Relaxed surfaces of WSbTe3Cu3 (R3m)

Miller indices refer to the conventional cell with roughly a = 8.3 Å, c = 10.1 Å. A slab's termination, or an adsorbate's site, needn't be the most stable one. Unless it was free, the lattice is the bulk crystal's, which may come from another functional.

A (10-11) slab (9 Cu, 3 Sb, 9 Te and 3 W atoms), relaxed in r2SCAN with the first 11 atoms held:
24
Lattice="5.8894 0 0 0.016 5.8893 0 0 0 30.9609" pbc="T T F"
Cu 0.042 0.042 11.812
Te 4.43 1.552 13.259
Te 1.564 4.426 13.259
Cu 2.983 0.05 14.769
W 0.061 0.061 14.78
Cu 0.058 2.983 14.769
Sb 1.568 1.564 16.278
Te 4.446 4.434 16.275
Cu 0.058 0.058 17.702
Te 4.446 1.568 19.149
Te 1.58 4.442 19.149
Te 4.465 1.474 7.379
Te 1.486 4.461 7.379
W 0.042 0.042 8.932
Cu 2.968 0.034 8.896
Cu 0.042 2.968 8.896
Sb 1.567 1.562 10.419
Te 4.413 4.401 10.42
W 0.07 0.07 20.658
Cu 2.995 0.067 20.664
Cu 0.075 2.995 20.664
Sb 1.628 1.624 22.17
Te 4.404 4.392 22.165
Cu 0.065 0.065 23.267

A (11-20) slab (9 Cu, 3 Sb, 9 Te and 3 W atoms), relaxed in r2SCAN:
24
Lattice="5.8894 0 0 0.0319 8.34 0 0 0 27.317" pbc="T T F"
Te 4.428 8.239 7.373
Cu 5.772 1.914 7.752
W 0.025 0.025 9.522
Cu 2.947 0.02 9.504
Sb 1.575 2.192 9.543
Te 1.509 6.245 9.468
Te 4.408 4.202 11.525
Te 4.383 0.017 11.648
Cu 5.896 2.098 11.57
Cu 0.053 6.28 11.582
Te 1.518 2.063 13.658
W 0.036 4.222 13.658
Cu 2.963 4.194 13.658
Sb 1.554 6.334 13.658
Te 4.383 0.017 15.669
Cu 5.896 2.098 15.747
Cu 0.053 6.28 15.735
Te 4.408 4.202 15.792
W 0.025 0.025 17.795
Cu 2.947 0.02 17.813
Sb 1.575 2.192 17.774
Te 1.509 6.245 17.849
Cu 5.772 1.914 19.564
Te 4.428 8.239 19.944

A (10-11) slab (18 Cu, 6 Sb, 18 Te and 6 W atoms), relaxed in r2SCAN with the first 26 atoms held:
48
Lattice="8.3175 0 0 0 8.3401 0 0 0 32.408" pbc="T T F"
Sb 4.159 2.001 11.836
Te 0 2.106 11.833
Sb 0 6.171 11.836
Te 4.159 6.276 11.833
Cu 4.159 4.134 13.259
Cu 0 8.304 13.259
Te 2.029 4.13 14.706
Te 6.288 4.13 14.706
Te 2.13 8.3 14.706
Te 6.188 8.3 14.706
Cu 2.088 2.046 16.216
Cu 6.23 2.046 16.216
W 4.159 4.107 16.227
Cu 2.071 6.216 16.216
Cu 6.246 6.216 16.216
W 0 8.277 16.227
Sb 4.159 1.978 17.726
Te 0 2.084 17.722
Sb 0 6.148 17.726
Te 4.159 6.254 17.722
Cu 4.159 4.111 19.149
Cu 0 8.281 19.149
Te 2.029 4.107 20.596
Te 6.288 4.107 20.596
Te 2.13 8.277 20.596
Te 6.188 8.277 20.596
Cu 0 0.078 7.74
Te 2.083 4.162 8.779
Te 6.234 4.162 8.779
Te 2.2 8.338 8.838
Te 6.117 8.338 8.838
Cu 2.087 2.113 10.323
Cu 6.231 2.113 10.323
W 4.159 4.131 10.32
Cu 2.065 6.215 10.319
Cu 6.252 6.215 10.319
W 0 8.297 10.361
Cu 2.04 2.027 22.12
Cu 6.278 2.027 22.12
W 4.159 4.085 22.092
Cu 2.025 6.186 22.111
Cu 6.292 6.186 22.111
W 0 8.24 22.129
Sb 4.159 1.89 23.576
Te 4.159 6.298 23.582
Te 0 1.957 23.693
Sb 0 6.216 23.694
Cu 4.159 4.091 24.696

A (21-31) slab (12 Cu, 4 Sb, 12 Te and 4 W atoms), relaxed in r2SCAN with the first 16 atoms held:
32
Lattice="5.8894 0 0 0.0479 13.1832 0 0 0 27.2749" pbc="T T F"
Te 1.564 11.179 11.348
Te 4.414 4.619 11.412
W 0.029 0.039 12.027
Cu 2.951 0.024 12.022
Cu 0.042 6.61 12.012
Te 4.43 8.608 12.632
Sb 1.536 2.053 12.697
Cu 0.058 10.562 13.343
Te 1.548 5.91 13.979
Te 4.446 12.534 14.043
Cu 0.026 1.341 14.643
Cu 2.983 7.938 14.653
W 0.061 7.953 14.658
Te 4.414 3.339 15.263
Sb 1.568 9.967 15.328
Cu 0.042 5.293 15.974
Te 4.437 5.832 7.327
Cu 5.793 7.637 8.331
Te 1.505 3.283 8.714
W 0.064 5.284 9.409
Cu 2.974 5.292 9.383
Te 4.443 0.627 10.001
Sb 1.608 7.347 10.109
Cu 0.015 2.629 10.713
Te 1.511 0.663 16.628
Te 4.356 7.188 16.689
Cu 5.913 9.067 17.024
W 0.052 2.67 17.277
Cu 2.972 2.675 17.301
Sb 1.587 4.742 17.959
Te 4.424 1.842 19.268
Cu 5.797 3.873 19.565

A (02-21) slab (9 Cu, 3 Sb, 9 Te and 3 W atoms), relaxed in r2SCAN with the first 8 atoms held:
24
Lattice="8.3175 0 0 -4.1588 7.2292 0 0 0 23.2332" pbc="T T F"
W 4.159 2.439 10.767
Te 0 4.831 11.548
Te 2.029 1.188 11.63
Te 6.288 1.188 11.63
Sb 4.159 4.895 11.632
Cu 4.159 0.007 12.466
Cu 2.088 3.626 12.453
Cu 6.23 3.626 12.453
W 4.159 7.197 7.516
Te 4.159 2.419 8.148
Te -2.011 5.955 8.096
Te 2.011 5.955 8.096
Sb 0 2.357 8.399
Cu 2.134 1.126 9.068
Cu 6.183 1.126 9.068
Cu 4.159 4.84 9.067
W 0 4.867 14.166
Sb 4.159 0.126 15.028
Te 2.149 3.613 15.029
Te 6.169 3.613 15.029
Cu 0 2.356 15.381
Cu -2.168 6.119 15.352
Cu 2.168 6.119 15.352
Te 0 0.045 16.291
